Relaxed structures from a DFT study of the aqueous cleavage of the Ge-H bond of GeH(SiH3)F-H (a cluster model of SiGe) by OH⁻; 3 further explicit waters

They can include metastable forms and fragments. Learned potentials proposed many of the starting structures.

The reactants' complex (1 F, 1 Ge, 12 H, 4 O and 1 Si atoms, charge -1, singlet), relaxed in B3LYP-D4 in a continuum of water:
19
pbc="F F F"
F 0.77 0.951 2.078
Ge -1.038 1.195 2.274
Si -2.012 0.382 0.242
H -1.331 0.386 3.547
O 1.507 -0.76 -1.569
O -0.574 -1.481 -2.949
O 1.435 -1.632 0.914
O 1.721 1.67 -0.584
H -1.128 2.709 2.522
H -3.482 0.56 0.358
H -1.688 -1.054 0.081
H -1.495 1.168 -0.901
H 1.264 -0.818 1.415
H 2.326 -1.044 -2
H 0.248 -1.211 -2.407
H -1.125 -1.98 -2.328
H 1.477 -1.322 -0.049
H 1.656 0.744 -0.988
H 1.466 1.539 0.344

The products' complex (1 F, 1 Ge, 12 H, 4 O and 1 Si atoms, charge -1, singlet), relaxed in B3LYP-D4 in a continuum of water:
19
pbc="F F F"
F -1.863 0.696 2.243
Ge -0.133 0.375 1.242
Si -1.269 1.335 -0.625
H 1.567 3.118 0.243
O -0.447 -1.412 1.605
O 1.48 -0.078 0.268
O -0.936 -2.699 -0.817
O 1.242 -1.39 -2.033
H 0.593 1.117 2.382
H -2.471 0.516 -0.929
H -1.719 2.711 -0.288
H -0.428 1.406 -1.849
H -1.251 -1.448 2.148
H 2.146 -0.473 0.851
H 1.1 3.708 0.131
H -0.808 -2.289 0.07
H -0.201 -2.316 -1.344
H 1.39 -0.902 -1.171
H 2.008 -1.976 -2.127

An intermediate (1 F, 1 Ge, 12 H, 4 O and 1 Si atoms, charge -1, singlet), relaxed in B3LYP-D4 in a continuum of water:
19
pbc="F F F"
F 1.752 0.172 1.876
Ge 0.549 1.381 0.476
Si 1.579 -0.107 -1.069
H -0.615 0.948 1.382
O -1.913 -1.819 0.34
O 0.235 -1.892 2.176
O -2.098 0.26 -1.568
O -0.536 2.319 -0.842
H 1.355 2.585 0.998
H 1.163 0.164 -2.472
H 3.056 0.047 -0.998
H 1.244 -1.519 -0.758
H -1.126 -1.752 0.925
H 0.859 -1.115 2.075
H 0.766 -2.671 1.952
H -1.87 -1.058 -0.28
H -1.78 -0.033 -2.435
H -1.062 3.017 -0.422
H -1.559 1.074 -1.356

An intermediate (1 F, 1 Ge, 12 H, 4 O and 1 Si atoms, charge -1, singlet), relaxed in B3LYP-D4 in a continuum of water:
19
pbc="F F F"
F 1.795 1.977 -0.736
Ge 0.496 2.337 0.5
Si -1.51 1.493 -0.511
H 0.485 -0.891 1.53
O 1.035 1.429 1.938
O 0.081 -2.459 -1.857
O -1.294 -2.372 0.61
O 2.004 -0.905 -0.52
H 0.715 3.824 0.806
H -2.117 2.573 -1.327
H -2.444 1.079 0.563
H -1.15 0.342 -1.368
H 0.806 0.435 1.822
H 0.818 -1.893 -1.535
H -0.508 -2.497 -1.072
H -2.105 -1.841 0.595
H -0.598 -1.758 1.009
H 2.059 0.039 -0.751
H 1.433 -0.911 0.303
